Relaxed structures from a DFT study of interstitial Y in Si (Fd-3m)

They can include metastable forms and reference structures, such as a clean host or a free molecule. Learned potentials proposed many of the starting structures, and made any amorphous part.

A periodic cell (Si256Y, charge +2, net moment 1 μB), relaxed in DD-r2SCAN (8.5% exact exchange):
257
Lattice="-10.8755 10.8755 10.8755 10.8755 -10.8755 10.8755 10.8755 10.8755 -10.8755" pbc="T T T"
Si 8.15 8.15 -5.431
Si 10.867 10.867 -5.34
Si 6.79 6.79 -4.072
Si 12.221 6.759 -4.04
Si 9.492 9.491 -4.041
Si 6.759 12.221 -4.04
Si 10.877 2.714 -2.716
Si 8.159 5.436 -2.718
Si 13.601 5.415 -2.697
Si 10.88 8.148 -2.696
Si 5.436 8.159 -2.718
Si 2.714 10.877 -2.716
Si 8.148 10.88 -2.696
Si 5.415 13.601 -2.697
Si 9.518 1.357 -1.359
Si 6.801 4.077 -1.359
Si 4.077 6.802 -1.359
Si 1.357 9.518 -1.359
Si 12.231 4.066 -1.348
Si 9.512 6.789 -1.35
Si 6.789 9.512 -1.35
Si 4.066 12.231 -1.348
Si 2.815 2.815 -0.096
Si 10.876 0.001 0.002
Si 8.163 2.721 -0.002
Si 13.592 2.712 0.006
Si 10.877 5.434 0.005
Si 5.456 5.456 -0.006
Si 2.721 8.163 -0.002
Si 8.16 8.16 0.003
Si 0.001 10.876 0.002
Si 5.434 10.877 0.005
Si 10.874 10.874 0.007
Si 2.712 13.592 0.006
Si 1.484 1.484 1.234
Si 17.642 1.377 1.341
Si 1.377 17.642 1.341
Si 9.52 -1.358 1.36
Si 6.81 1.36 1.359
Si 12.232 1.357 1.362
Si 4.111 4.111 1.374
Si 9.518 4.077 1.361
Si 14.945 4.084 1.356
Si 1.36 6.81 1.359
Si 6.806 6.806 1.363
Si 12.233 6.797 1.361
Si -1.358 9.52 1.36
Si 4.077 9.518 1.361
Si 9.516 9.516 1.362
Si 1.357 12.232 1.361
Si 6.797 12.233 1.361
Si 4.084 14.945 1.356
Si 10.876 -2.718 2.718
Y 0.015 0.015 2.704
Si 2.878 -0.021 2.74
Si 8.164 -0.001 2.719
Si 13.587 -0.001 2.72
Si 18.935 -0.009 2.727
Si 5.463 2.73 2.716
Si 10.876 2.717 2.717
Si 16.293 2.725 2.723
Si -0.021 2.878 2.74
Si 8.163 5.442 2.717
Si 13.59 5.44 2.719
Si 2.73 5.463 2.716
Si -0.001 8.164 2.719
Si 5.442 8.164 2.717
Si 10.876 8.158 2.718
Si -2.718 10.876 2.718
Si 2.717 10.876 2.717
Si 8.158 10.876 2.718
Si -0.001 13.587 2.72
Si 5.44 13.59 2.719
Si 2.725 16.293 2.723
Si -0.009 18.935 2.727
Si 6.809 -1.361 4.079
Si 12.232 -1.359 4.078
Si 17.635 -1.384 4.103
Si 4.129 1.387 4.111
Si 9.52 1.358 4.076
Si 14.941 1.36 4.079
Si 1.387 4.129 4.111
Si 6.811 4.087 4.082
Si 12.234 4.075 4.073
Si -1.361 6.809 4.079
Si 4.087 6.811 4.082
Si 9.519 6.799 4.076
Si 1.358 9.52 4.076
Si 6.799 9.52 4.076
Si -1.359 12.232 4.078
Si 4.075 12.234 4.073
Si 1.36 14.941 4.079
Si -1.384 17.635 4.103
Si 1.531 -1.481 4.2
Si -1.481 1.531 4.199
Si 8.164 -2.721 5.44
Si 13.591 -2.715 5.434
Si 10.876 0.001 5.436
Si 16.29 0.004 5.446
Si 2.725 2.725 5.443
Si 8.161 2.714 5.433
Si 13.587 2.721 5.44
Si 5.438 5.438 5.434
Si 10.874 5.431 5.428
Si -2.721 8.164 5.44
Si 2.714 8.161 5.433
Si 8.155 8.155 5.43
Si 0.001 10.876 5.436
Si 5.431 10.874 5.428
Si -2.715 13.591 5.434
Si 2.721 13.587 5.44
Si 0.004 16.29 5.446
Si 2.826 -2.828 5.547
Si 5.466 -0.002 5.452
Si -2.828 2.826 5.546
Si -0.002 5.466 5.452
Si 6.803 -4.079 6.797
Si 12.231 -4.07 6.788
Si 9.518 -1.356 6.795
Si 14.944 -1.363 6.805
Si 4.115 -1.346 6.833
Si 1.377 1.377 6.828
Si 6.813 1.362 6.809
Si 12.233 1.357 6.797
Si -1.346 4.115 6.833
Si 4.084 4.084 6.803
Si 9.521 4.068 6.787
Si 14.948 4.078 6.797
Si -4.079 6.803 6.797
Si 1.362 6.813 6.81
Si 6.797 6.797 6.791
Si 12.238 6.785 6.781
Si -1.356 9.518 6.795
Si 4.068 9.521 6.787
Si 9.515 9.515 6.785
Si -4.07 12.231 6.788
Si 1.357 12.233 6.797
Si 6.785 12.238 6.781
Si -1.363 14.944 6.805
Si 4.078 14.948 6.797
Si 13.6 -5.42 8.138
Si 8.149 5.416 8.135
Si 5.416 8.149 8.135
Si 10.873 8.142 8.128
Si 8.142 10.873 8.128
Si -5.42 13.6 8.138
Si 8.16 -5.438 8.156
Si 5.459 -2.726 8.178
Si 10.877 -2.712 8.152
Si 2.725 -0.004 8.177
Si 8.166 -0.001 8.163
Si -0.005 2.725 8.177
Si 5.439 2.716 8.157
Si 10.875 2.714 8.154
Si 2.716 5.439 8.157
Si 13.591 5.437 8.155
Si -2.726 5.459 8.178
Si -5.438 8.16 8.156
Si -0.001 8.166 8.163
Si -2.712 10.877 8.152
Si 2.714 10.875 8.154
Si 5.437 13.591 8.155
Si 6.791 -6.792 9.51
Si 12.22 -6.765 9.483
Si 4.078 -4.079 9.522
Si 9.512 -4.065 9.507
Si 1.36 -1.361 9.529
Si 6.808 -1.354 9.526
Si -1.361 1.36 9.529
Si 4.084 1.362 9.524
Si 9.521 1.358 9.519
Si -4.079 4.078 9.522
Si 1.362 4.084 9.524
Si 6.797 4.073 9.516
Si 12.238 4.07 9.51
Si -6.792 6.791 9.51
Si -1.354 6.808 9.526
Si 4.073 6.797 9.516
Si 9.53 6.761 9.479
Si -4.065 9.513 9.507
Si 1.358 9.521 9.519
Si 6.761 9.53 9.479
Si 12.263 9.483 9.465
Si -6.765 12.22 9.483
Si 4.07 12.238 9.51
Si 9.483 12.263 9.465
Si 10.855 10.854 10.716
Si 8.048 8.048 10.768
Si 8.151 -8.15 10.869
Si 5.437 -5.437 10.878
Si 10.878 -5.413 10.864
Si 2.721 -2.721 10.882
Si 8.161 -2.715 10.88
Si 5.44 -0.001 10.88
Si -2.721 2.721 10.882
Si 2.712 2.713 10.878
Si 8.154 2.712 10.873
Si -5.437 5.437 10.878
Si -0.001 5.44 10.88
Si 5.415 5.415 10.868
Si 10.871 5.417 10.869
Si -8.15 8.151 10.869
Si -2.715 8.161 10.88
Si 2.712 8.154 10.873
Si -5.413 10.878 10.864
Si 5.417 10.871 10.869
Si 9.395 9.395 12.063
Si 9.483 -6.747 12.207
Si 6.785 -4.062 12.232
Si 4.075 -1.355 12.236
Si 1.357 1.357 12.238
Si 6.797 1.358 12.237
Si -1.355 4.075 12.236
Si 4.066 4.066 12.238
Si 9.515 4.065 12.234
Si -4.063 6.785 12.232
Si 1.358 6.797 12.237
Si 6.759 6.759 12.249
Si -6.747 9.483 12.207
Si 4.065 9.515 12.234
Si 8.142 -5.41 13.596
Si 5.431 -2.71 13.595
Si 2.717 0.001 13.594
Si 0.001 2.717 13.594
Si 5.434 2.714 13.593
Si -2.71 5.431 13.595
Si 2.714 5.434 13.593
Si 8.148 5.415 13.59
Si -5.41 8.142 13.596
Si 5.415 8.148 13.59
Si 6.761 -6.76 14.94
Si 4.068 -4.068 14.948
Si 1.358 -1.358 14.95
Si -1.358 1.358 14.95
Si -4.068 4.068 14.948
Si -6.76 6.761 14.94
Si 6.799 -1.357 14.95
Si 4.077 1.357 14.952
Si 1.357 4.077 14.952
Si 6.789 4.068 14.957
Si -1.357 6.799 14.95
Si 4.068 6.789 14.957
Si 5.416 -5.417 16.32
Si 2.714 -2.715 16.309
Si -0.001 -0.001 16.306
Si 5.442 0.002 16.306
Si -2.715 2.714 16.309
Si 2.721 2.721 16.307
Si -5.417 5.416 16.32
Si 0.002 5.442 16.306
Si 5.436 5.436 16.311
Si 4.087 -1.363 17.659
Si 1.36 1.36 17.66
Si -1.363 4.087 17.659
Si 4.077 4.077 17.668
Si 2.73 0.003 19.007
Si 0.003 2.73 19.007

A periodic cell (Si256Y, charge +1, net moment 2 μB), relaxed in DD-r2SCAN (8.5% exact exchange):
257
Lattice="-10.8755 10.8755 10.8755 10.8755 -10.8755 10.8755 10.8755 10.8755 -10.8755" pbc="T T T"
Si 8.15 8.155 -5.435
Si 9.513 4.069 -4.069
Si 6.793 6.795 -4.075
Si 12.223 6.759 -4.039
Si 9.501 9.494 -4.049
Si 6.766 12.221 -4.048
Si 10.874 2.713 -2.714
Si 8.156 5.437 -2.718
Si 13.599 5.415 -2.695
Si 10.876 8.147 -2.699
Si 5.436 8.159 -2.718
Si 8.151 10.876 -2.703
Si 5.42 13.599 -2.702
Si 9.515 1.356 -1.357
Si 6.8 4.078 -1.359
Si 4.077 6.802 -1.359
Si 6.791 9.513 -1.352
Si 4.069 12.232 -1.351
Si 12.23 4.066 -1.346
Si 9.513 6.788 -1.35
Si 2.809 2.809 -0.09
Si 10.874 0.001 0.003
Si 8.159 2.72 -0.001
Si 13.59 2.713 0.006
Si 10.874 5.433 0.006
Si 5.453 5.455 -0.004
Si 2.719 8.162 -0.001
Si 8.16 8.16 0.002
Si -0.001 10.877 0.003
Si 5.435 10.876 0.003
Si 2.715 13.593 0.005
Si 1.447 1.498 1.221
Si 17.627 1.387 1.333
Si 1.381 17.644 1.345
Si 9.517 -1.357 1.361
Si 14.945 -1.359 1.359
Si 6.804 1.36 1.36
Si 12.231 1.357 1.363
Si 4.108 4.109 1.374
Si 9.515 4.077 1.363
Si 14.939 4.089 1.357
Si 1.359 6.806 1.359
Si 6.805 6.807 1.363
Si 12.229 6.801 1.36
Si -1.357 9.519 1.363
Si 4.077 9.518 1.361
Si 9.516 9.518 1.361
Si 1.357 12.234 1.361
Si 6.799 12.232 1.36
Si -1.36 14.946 1.36
Si 4.087 14.945 1.357
Si 10.875 -2.716 2.718
Y -0.004 0.004 2.715
Si 2.814 -0.025 2.744
Si 8.16 0 2.72
Si 13.589 -0.001 2.72
Si 18.88 0 2.72
Si 5.453 2.724 2.719
Si 10.874 2.717 2.719
Si 16.29 2.732 2.718
Si 0 2.871 2.72
Si 8.159 5.44 2.719
Si 13.585 5.444 2.719
Si 2.73 5.462 2.72
Si 0.001 8.162 2.72
Si 5.443 8.165 2.718
Si 10.873 8.159 2.719
Si -2.717 10.877 2.719
Si 2.716 10.876 2.718
Si 8.158 10.877 2.718
Si 0 13.591 2.72
Si 5.442 13.589 2.718
Si 2.728 16.294 2.721
Si 0.025 18.937 2.744
Si 9.516 -4.075 4.073
Si 6.805 -1.36 4.08
Si 12.231 -1.358 4.078
Si 17.626 -1.384 4.104
Si 4.107 1.374 4.101
Si 9.517 1.359 4.077
Si 14.945 1.361 4.078
Si 1.384 4.125 4.104
Si 6.803 4.084 4.082
Si 12.233 4.076 4.074
Si -1.361 6.806 4.078
Si 4.088 6.812 4.081
Si 9.517 6.799 4.077
Si 1.358 9.519 4.078
Si 6.799 9.521 4.077
Si -1.359 12.234 4.077
Si 4.075 12.235 4.073
Si 1.36 14.946 4.079
Si -1.374 17.644 4.101
Si 1.507 -1.507 4.226
Si -1.499 1.498 4.167
Si 10.875 -5.432 5.429
Si 16.311 -5.438 5.436
Si 8.161 -2.719 5.439
Si 13.59 -2.716 5.435
Si 5.457 -0.001 5.448
Si 10.875 0.002 5.436
Si 16.289 0 5.45
Si 2.721 2.725 5.44
Si 8.158 2.715 5.435
Si 13.589 2.72 5.438
Si 5.437 5.439 5.436
Si 10.874 5.433 5.43
Si 0 5.462 5.45
Si -2.721 8.162 5.438
Si 2.715 8.161 5.435
Si 8.155 8.157 5.433
Si -0.002 10.876 5.436
Si 5.431 10.876 5.429
Si -2.715 13.593 5.435
Si 2.719 13.59 5.439
Si 0.001 16.294 5.448
Si 2.829 -2.829 5.549
Si 0.025 -0.025 5.534
Si -2.81 2.809 5.528
Si 6.802 -4.078 6.798
Si 12.229 -4.069 6.789
Si 9.516 -1.354 6.794
Si 14.939 -1.362 6.808
Si 4.116 -1.348 6.836
Si 1.381 1.374 6.827
Si 6.806 1.362 6.807
Si 12.233 1.358 6.797
Si -1.345 4.109 6.827
Si 4.081 4.082 6.8
Si 9.519 4.07 6.788
Si 14.949 4.079 6.797
Si -4.079 6.802 6.797
Si 1.361 6.812 6.808
Si 6.797 6.798 6.793
Si 12.237 6.787 6.783
Si -1.359 9.518 6.797
Si 4.069 9.522 6.789
Si 9.514 9.517 6.789
Si -4.07 12.232 6.788
Si 1.354 12.235 6.794
Si 6.786 12.238 6.783
Si 4.078 14.949 6.798
Si 13.597 -5.421 8.14
Si 8.152 5.422 8.14
Si 10.875 8.145 8.133
Si 5.42 8.154 8.14
Si 8.143 10.877 8.134
Si -5.422 13.599 8.14
Si 8.159 -5.436 8.155
Si 5.46 -2.724 8.18
Si 10.875 -2.71 8.151
Si 2.728 -0.001 8.177
Si 8.162 0.001 8.162
Si 13.586 0.001 8.163
Si -0.001 2.724 8.173
Si 5.438 2.719 8.158
Si 10.875 2.716 8.155
Si 2.717 5.439 8.157
Si 13.592 5.438 8.156
Si -2.723 5.455 8.173
Si -5.438 8.159 8.156
Si -0.002 8.165 8.163
Si -2.716 10.876 8.155
Si 2.71 10.876 8.151
Si 5.436 13.592 8.155
Si 6.791 -6.791 9.511
Si 12.22 -6.767 9.486
Si 4.078 -4.078 9.522
Si 9.513 -4.064 9.506
Si 1.36 -1.36 9.524
Si 6.809 -1.354 9.529
Si 12.23 -1.357 9.519
Si -1.36 1.36 9.524
Si 4.087 1.362 9.526
Si 9.519 1.36 9.518
Si -4.079 4.078 9.519
Si 1.362 4.084 9.523
Si 6.797 4.076 9.517
Si 12.237 4.072 9.511
Si -6.795 6.795 9.513
Si -1.357 6.807 9.525
Si 4.074 6.798 9.516
Si 9.53 6.768 9.486
Si -4.072 9.513 9.511
Si 1.357 9.521 9.519
Si 6.767 9.53 9.486
Si -6.768 12.221 9.486
Si 4.063 12.238 9.506
Si 8.066 8.067 10.786
Si 8.148 -8.148 10.868
Si 5.436 -5.436 10.879
Si 10.874 -5.415 10.863
Si 2.719 -2.719 10.88
Si 8.162 -2.715 10.882
Si 0 0 10.88
Si 5.442 0.001 10.882
Si -2.72 2.72 10.879
Si 2.715 2.715 10.878
Si 8.155 2.716 10.875
Si -5.438 5.437 10.876
Si -0.001 5.44 10.879
Si 5.42 5.422 10.872
Si 10.875 5.422 10.871
Si -8.155 8.155 10.87
Si -2.718 8.16 10.88
Si 2.714 8.157 10.875
Si -5.422 10.876 10.871
Si 5.414 10.877 10.863
Si 9.377 9.429 12.097
Si 9.488 -6.752 12.208
Si 6.786 -4.064 12.233
Si 4.075 -1.354 12.236
Si 1.357 1.359 12.237
Si 6.799 1.36 12.239
Si -1.357 4.077 12.235
Si 4.069 4.07 12.239
Si -4.069 6.788 12.233
Si 1.357 6.798 12.237
Si 6.766 6.768 12.25
Si -6.768 9.494 12.221
Si 8.143 -5.415 13.594
Si 5.431 -2.71 13.594
Si 2.716 0.002 13.594
Si -0.001 2.717 13.594
Si 5.435 2.716 13.594
Si -2.713 5.433 13.594
Si 2.71 5.432 13.594
Si 8.151 5.422 13.595
Si -5.418 8.147 13.596
Si 5.413 8.145 13.595
Si 6.767 -6.767 14.94
Si 4.069 -4.069 14.949
Si 6.799 -1.357 14.95
Si -4.066 4.066 14.949
Si -6.759 6.759 14.943
Si 1.358 -1.358 14.951
Si -1.357 1.357 14.951
Si 4.077 1.358 14.953
Si 1.354 4.076 14.952
Si 6.791 4.072 14.957
Si 4.064 6.787 14.957
Si 5.42 -5.421 16.317
Si 2.715 -2.716 16.309
Si 0.001 -0.001 16.308
Si 5.443 0.001 16.306
Si -2.713 2.713 16.31
Si 2.719 2.72 16.309
Si -5.415 5.415 16.319
Si 4.088 -1.362 17.659
Si 1.359 1.361 17.665
Si -1.362 4.089 17.659
Si 4.077 4.079 17.669
Si 2.73 0 19.009
Si -0.002 2.732 19.01
Si 1.384 -1.384 20.346
Si -1.387 1.387 20.347
Si 0 -0.001 21.599

A periodic cell (Si256Y, net moment 3 μB), relaxed in DD-r2SCAN (8.5% exact exchange):
257
Lattice="-10.8755 10.8755 10.8755 10.8755 -10.8755 10.8755 10.8755 10.8755 -10.8755" pbc="T T T"
Si 10.868 8.161 -8.158
Si 8.156 10.878 -8.156
Si 6.8 9.518 -6.797
Si 10.873 5.436 -5.438
Si 8.157 8.151 -5.444
Si 5.438 10.876 -5.439
Si 4.088 4.08 -4.069
Si 6.801 6.788 -4.087
Si 12.231 6.796 -4.079
Si 9.518 9.507 -4.088
Si 6.797 12.235 -4.082
Si 14.925 4.064 -4.05
Si 5.443 2.72 -2.713
Si 10.868 2.717 -2.713
Si 16.303 2.715 -2.701
Si 2.719 5.437 -2.717
Si 8.157 5.431 -2.723
Si 13.578 5.439 -2.703
Si 5.435 8.141 -2.734
Si 10.875 8.155 -2.72
Si 8.159 10.866 -2.736
Si 5.428 13.598 -2.736
Si 4.086 1.363 -1.35
Si 9.511 1.359 -1.356
Si 6.8 4.078 -1.356
Si 12.225 4.074 -1.35
Si 4.078 6.794 -1.358
Si 9.518 6.786 -1.368
Si 6.811 9.487 -1.387
Si 4.049 12.249 -1.387
Si 14.944 1.357 -1.348
Si 1.367 4.08 -1.348
Si 5.351 10.789 -0.085
Si -0.002 0.001 0.002
Si 5.44 0.003 0.003
Si 10.874 0.001 0.001
Si 16.316 0.003 0.003
Si 2.723 2.72 0.007
Si 8.156 2.719 0.003
Si 13.589 2.717 0.007
Si -0.004 5.434 0.003
Si 5.438 5.436 0.001
Si 10.872 5.434 0.004
Si 2.703 8.141 -0.001
Si 8.159 8.139 -0.009
Si -0.003 10.876 0.001
Si 2.701 13.598 -0.009
Si -0.004 16.31 0.004
Si 6.675 12.114 1.239
Si 9.535 9.483 1.34
Si 4.045 14.973 1.34
Si 9.515 -1.356 1.36
Si 14.962 -1.351 1.364
Si 20.387 -1.357 1.36
Si 4.069 -1.349 1.357
Si 1.356 1.363 1.36
Si 6.798 1.36 1.362
Si 12.231 1.359 1.364
Si 17.674 1.361 1.361
Si -1.362 4.076 1.361
Si 4.08 4.078 1.364
Si 9.514 4.077 1.362
Si 14.956 4.074 1.36
Si 1.35 6.788 1.364
Si 6.797 6.793 1.36
Si 12.243 6.786 1.358
Si -1.36 9.518 1.364
Si 4.049 9.487 1.374
Si 1.355 12.235 1.36
Si -1.361 14.952 1.362
Si 1.348 17.681 1.357
Si 5.428 -2.702 2.716
Si 10.884 -2.702 2.723
Si 16.319 -2.714 2.721
Si 2.713 0.006 2.718
Si 8.156 0.002 2.719
Si 13.599 0.006 2.721
Si -0.004 2.719 2.719
Si 5.44 2.719 2.719
Si 10.872 2.719 2.719
Si 16.315 2.718 2.719
Si -2.72 5.435 2.719
Si 2.713 5.431 2.721
Si 8.156 5.435 2.719
Si 13.599 5.431 2.718
Si 5.428 8.139 2.723
Si 10.884 8.139 2.716
Si -0.007 8.151 2.721
Si 8.156 10.755 2.719
Si -2.72 10.878 2.719
Si 2.701 10.866 2.723
Si -0.003 13.594 2.719
Si 5.317 13.594 2.719
Si -2.72 16.31 2.719
Si 2.701 16.322 2.716
Si 4.049 -4.05 4.064
Si 14.964 -4.07 4.081
Si 9.535 -4.046 4.098
Si 1.35 -1.351 4.074
Si 6.797 -1.356 4.078
Si 12.243 -1.349 4.081
Si -1.362 1.361 4.078
Si 4.08 1.359 4.075
Si 9.514 1.36 4.077
Si 14.956 1.363 4.079
Si -4.078 4.076 4.078
Si 1.356 4.074 4.079
Si 6.798 4.077 4.077
Si 12.231 4.078 4.075
Si -1.364 6.794 4.079
Si 4.069 6.786 4.081
Si 9.515 6.793 4.078
Si 1.348 9.507 4.081
Si 6.777 9.483 4.098
Si -1.361 12.236 4.077
Si 4.045 12.215 4.098
Si -4.078 14.952 4.077
Si 1.355 14.953 4.078
Si -1.36 17.67 4.075
Si 10.878 -5.434 5.442
Si 2.703 -2.704 5.44
Si 8.159 -2.702 5.448
Si 13.595 -2.718 5.438
Si -0.004 0.003 5.435
Si 5.438 0.002 5.437
Si 10.872 0.003 5.435
Si -2.72 2.719 5.436
Si 2.723 2.717 5.432
Si 8.156 2.719 5.435
Si 13.589 2.72 5.432
Si -5.436 5.434 5.435
Si -0.002 5.437 5.436
Si 5.44 5.434 5.435
Si 10.874 5.436 5.437
Si 8.152 8.139 5.448
Si -2.721 8.161 5.432
Si 2.717 8.155 5.438
Si -5.437 10.876 5.437
Si -0.004 10.878 5.435
Si 5.433 10.872 5.442
Si -2.72 13.594 5.435
Si 2.701 13.59 5.447
Si -5.436 16.31 5.435
Si 5.351 -5.352 5.524
Si 9.535 -6.778 6.83
Si 6.811 -4.05 6.826
Si 12.236 -4.077 6.8
Si 4.078 -1.357 6.797
Si 14.954 -1.359 6.795
Si 9.518 -1.349 6.807
Si 1.367 1.357 6.787
Si 6.8 1.359 6.795
Si 12.225 1.363 6.789
Si -1.361 4.078 6.794
Si 4.086 4.074 6.789
Si 9.511 4.078 6.795
Si 14.944 4.08 6.787
Si -4.082 6.806 6.787
Si 1.358 6.796 6.795
Si 6.794 6.786 6.807
Si 12.233 6.794 6.797
Si -6.795 9.517 6.797
Si -1.365 9.525 6.789
Si 4.075 9.514 6.8
Si 9.501 9.487 6.826
Si -4.079 12.239 6.795
Si 1.348 12.232 6.807
Si 6.777 12.215 6.83
Si -1.36 14.949 6.795
Si 13.578 -0.002 8.142
Si 0.009 2.715 8.14
Si -2.723 5.447 8.14
Si 2.734 5.439 8.142
Si 0.001 8.172 8.142
Si 10.884 -8.153 8.174
Si 8.159 -5.429 8.174
Si 5.435 -2.704 8.172
Si 10.875 -2.718 8.158
Si 2.719 0 8.156
Si 8.157 0.006 8.162
Si 5.443 2.717 8.152
Si 10.868 2.72 8.152
Si 8.154 5.431 8.162
Si 13.592 5.437 8.156
Si 10.876 8.141 8.172
Si -5.439 8.158 8.156
Si 5.437 8.155 8.159
Si -8.142 10.874 8.172
Si -2.721 10.882 8.152
Si 2.717 10.875 8.159
Si 8.152 10.866 8.175
Si 9.515 -9.516 9.52
Si 6.797 -6.798 9.52
Si 4.078 -4.079 9.519
Si 9.518 -4.07 9.527
Si 1.361 -1.362 9.514
Si 6.801 -1.351 9.525
Si 12.231 -1.359 9.517
Si -1.341 1.34 9.484
Si 4.088 1.357 9.508
Si 9.515 1.363 9.519
Si -4.099 4.098 9.484
Si 1.387 4.064 9.488
Si 6.797 4.074 9.519
Si 12.224 4.08 9.508
Si -6.8 6.799 9.514
Si -1.375 6.825 9.488
Si 4.081 6.796 9.517
Si 9.511 6.788 9.526
Si -9.518 9.517 9.519
Si -4.082 9.526 9.508
Si 1.358 9.519 9.517
Si 6.794 9.507 9.527
Si -2.72 2.719 10.756
Si 0.085 5.523 10.79
Si 8.156 -8.157 10.879
Si 5.438 -5.439 10.878
Si 2.719 -2.721 10.876
Si 8.157 -2.714 10.882
Si 0.003 -0.004 10.872
Si 5.44 0.003 10.879
Si 2.736 2.715 10.867
Si 8.156 2.718 10.879
Si -5.442 5.441 10.872
Si 5.439 5.437 10.877
Si -8.159 8.158 10.876
Si -2.723 8.174 10.867
Si 2.733 8.172 10.875
Si 8.154 8.151 10.882
Si -1.239 4.199 12.114
Si 6.8 -4.081 12.236
Si 4.088 -1.369 12.233
Si 1.391 1.34 12.216
Si 6.798 1.361 12.237
Si 4.081 4.078 12.236
Si -4.099 6.83 12.216
Si 1.387 6.825 12.25
Si 6.797 6.794 12.24
Si 5.443 -2.724 13.593
Si 2.735 -0.01 13.591
Y -2.72 2.719 13.595
Si 0.119 2.718 13.595
Si 5.44 2.719 13.595
Si 2.736 5.447 13.598
Si -2.72 5.558 13.595
Si 1.387 -1.388 14.94
Si 4.086 -4.088 14.95
Si 6.797 -1.357 14.95
Si 4.081 1.359 14.954
Si 1.391 4.098 14.974
Si -1.239 1.238 15.075
Si -4.2 4.199 15.076
Si 2.733 -2.734 16.315
Si 2.735 2.722 16.323
Si 0.085 -0.086 16.399
Si -2.72 2.719 16.434
Si 1.387 1.373 17.702
